Relaxed crystal structures

SnAs2O5 (Pbcn), relaxed in r2SCAN:
{"group": "Pbcn", "cell": {"a": 6.991, "b": 10.475, "c": 6.054}, "sites": [["Sn", "4c", 0, 0.0659, 0.25], ["As", "8d", 0.3885, 0.1532, 0.9801], ["O", "8d", 0.1513, 0.0664, 0.9498], ["O", "8d", 0.1843, 0.205, 0.3491], ["O", "4c", 0, 0.4267, 0.25]]}

In3As5O12 (I-43m), relaxed in r2SCAN:
{"group": "I-43m", "cell": {"a": 10.289}, "sites": [["In", "12d", 0.25, 0.5, 0], ["As", "8c", 0.2508, 0.2508, 0.2508], ["As", "12e", 0.2898, 0, 0], ["O", "24g", 0.1405, 0.1405, 0.3336], ["O", "24g", 0.096, 0.096, 0.6021]]}
